Relaxed structures: Fd-3m Si(110) on Pbam Bi2Al4O9(010)

2 cells of Si(110) on 1 of Bi2Al4O9(010), with [001] along [001]; the film is strained by +4.5% and +0.2% in the plane and −1.4% along its normal. The learned potential PET-MAD placed the film on the substrate, for up to three pairs of terminations. DFT then relaxed up to 6 Å on each side of the interface, with the rest of the substrate held and the rest of the film rigid, and the same atoms of each slab alone.

The interface (Al20Bi10H4O45Si48), relaxed in r2SCAN+rVV10:
127
Lattice="5.6766 0 0 0 7.6954 0 0 0 60.48" pbc="T T F"
Bi 5.572 1.95 7.903
O 1.671 2.85 8.15
O 4.438 3.17 9.077
Al 2.818 2.617 9.434
O 0.07 0.734 9.66
O 2.887 0.828 9.723
Al 1.49 7.62 10.589
Al 4.265 7.638 10.597
O 2.351 3.442 10.905
O 2.864 6.432 10.966
O 0.027 6.534 11.05
Bi 0.128 2.687 11.792
Al 2.767 4.877 11.806
O 1.446 0.922 12.143
O 4.269 0.934 12.135
O 4.231 4.781 12.833
O 1.386 4.856 12.924
Al 2.868 1.151 13.218
Bi 5.615 6.415 13.191
O 2.83 2.782 13.845
O 0 2.746 13.979
O 2.838 0 14.533
Al 1.477 3.848 14.533
Al 4.199 3.848 14.533
O 0 4.949 15.088
O 2.838 4.905 15.239
Al 2.838 6.551 15.847
Bi 0 1.285 15.871
O 1.421 2.874 16.203
O 4.256 2.874 16.203
O 1.421 6.722 16.914
O 4.256 6.722 16.914
Bi 0 5.132 17.247
Al 2.838 2.703 17.271
O 2.838 1.058 17.878
O 0 1.102 18.03
Al 1.477 0 18.584
Al 4.199 0 18.584
O 2.838 3.848 18.584
O 0 6.594 19.139
O 2.838 6.638 19.29
Bi 0 2.563 19.922
Al 2.838 4.992 19.898
O 1.421 0.974 20.254
O 4.256 0.974 20.254
O 1.421 4.821 20.965
O 4.256 4.821 20.965
Al 2.838 1.145 21.322
Bi 0 6.411 21.298
O 2.838 2.79 21.929
O 0 2.746 22.081
O 2.838 0 22.635
Al 1.477 3.848 22.635
Al 4.199 3.848 22.635
O 5.662 4.939 23.234
O 2.839 4.904 23.317
Al 2.803 6.532 23.928
Bi 0.046 1.306 24.005
O 1.45 2.91 24.346
O 4.272 2.864 24.28
O 1.389 6.725 24.993
O 4.226 6.73 24.995
Al 2.894 2.794 25.41
Bi 5.565 5.038 25.391
O 5.649 1.155 26.133
O 2.813 1.189 26.168
O 3.21 4.172 26.425
Al 4.19 0.01 26.555
Al 1.418 7.69 26.551
O 2.783 6.766 27.405
O 5.643 6.819 27.363
Al 2.901 5.029 27.915
O 1.677 4.125 28.871
O 4.169 5.134 29.155
Bi 5.542 7.357 29.545
Si 3.647 1.702 30.412
Si 2.143 3.622 30.377
Si 3.56 5.411 30.682
Si 2.322 7.488 30.668
Si 0.748 3.523 32.319
Si 4.982 1.662 32.397
Si 5.101 5.498 32.446
Si 0.793 7.464 32.511
Si 3.61 1.67 34.316
Si 2.185 3.57 34.251
Si 3.617 5.48 34.306
Si 2.243 7.432 34.355
Si 5.048 1.651 36.201
Si 0.779 3.575 36.201
Si 5.048 5.499 36.201
Si 0.779 7.423 36.201
Si 3.618 1.651 38.095
Si 2.209 3.575 38.095
Si 3.618 5.499 38.095
Si 2.209 7.422 38.095
Si 5.048 1.651 39.989
Si 0.779 3.575 39.989
Si 5.048 5.499 39.989
Si 0.779 7.423 39.989
Si 3.618 1.651 41.883
Si 2.209 3.575 41.883
Si 3.618 5.499 41.883
Si 2.209 7.422 41.883
Si 5.048 1.651 43.777
Si 0.779 3.575 43.777
Si 5.048 5.499 43.777
Si 0.779 7.423 43.777
Si 3.618 1.651 45.671
Si 2.209 3.575 45.671
Si 3.618 5.499 45.671
Si 2.209 7.422 45.671
Si 5.049 1.655 47.559
Si 0.776 3.579 47.557
Si 5.049 5.503 47.559
Si 0.776 7.427 47.557
Si 3.607 1.659 49.44
Si 2.217 3.582 49.439
Si 3.607 5.507 49.44
Si 2.217 7.43 49.439
Si 5.072 1.661 51.283
Si 0.75 3.588 51.283
Si 5.072 5.509 51.283
Si 0.75 7.435 51.283
H 4.284 1.663 52.554
H 1.542 3.588 52.55
H 4.284 5.51 52.554
H 1.542 7.436 52.55

The strained slab of Fd-3m Si(110) alone (H4Si48), relaxed in r2SCAN+rVV10:
52
Lattice="5.6766 0 0 0 7.6954 0 0 0 35.84" pbc="T T F"
Si 2.111 3.536 6.903
Si 2.144 7.383 6.936
Si 3.256 1.626 7.553
Si 3.257 5.447 7.553
Si 5.11 1.611 8.899
Si 0.787 3.534 8.867
Si 5.11 5.457 8.899
Si 0.782 7.382 8.865
Si 3.58 1.608 10.767
Si 2.178 3.534 10.774
Si 3.58 5.459 10.767
Si 2.173 7.381 10.772
Si 5.017 1.609 12.67
Si 0.749 3.533 12.67
Si 5.017 5.457 12.67
Si 0.749 7.381 12.67
Si 3.588 1.61 14.564
Si 2.179 3.533 14.565
Si 3.588 5.457 14.564
Si 2.179 7.381 14.565
Si 5.017 1.609 16.459
Si 0.749 3.533 16.458
Si 5.017 5.457 16.459
Si 0.749 7.381 16.458
Si 3.588 1.61 18.352
Si 2.179 3.533 18.353
Si 3.588 5.457 18.352
Si 2.179 7.381 18.353
Si 5.017 1.609 20.247
Si 0.749 3.533 20.246
Si 5.017 5.457 20.247
Si 0.749 7.381 20.246
Si 3.588 1.61 22.14
Si 2.179 3.533 22.141
Si 3.588 5.457 22.14
Si 2.179 7.381 22.141
Si 5.019 1.614 24.028
Si 0.746 3.538 24.027
Si 5.019 5.461 24.028
Si 0.746 7.386 24.027
Si 3.577 1.618 25.909
Si 2.187 3.541 25.909
Si 3.577 5.465 25.909
Si 2.187 7.388 25.909
Si 5.042 1.62 27.753
Si 0.72 3.546 27.752
Si 5.042 5.468 27.753
Si 0.72 7.394 27.752
H 4.253 1.621 29.023
H 1.511 3.547 29.02
H 4.253 5.469 29.023
H 1.511 7.394 29.02
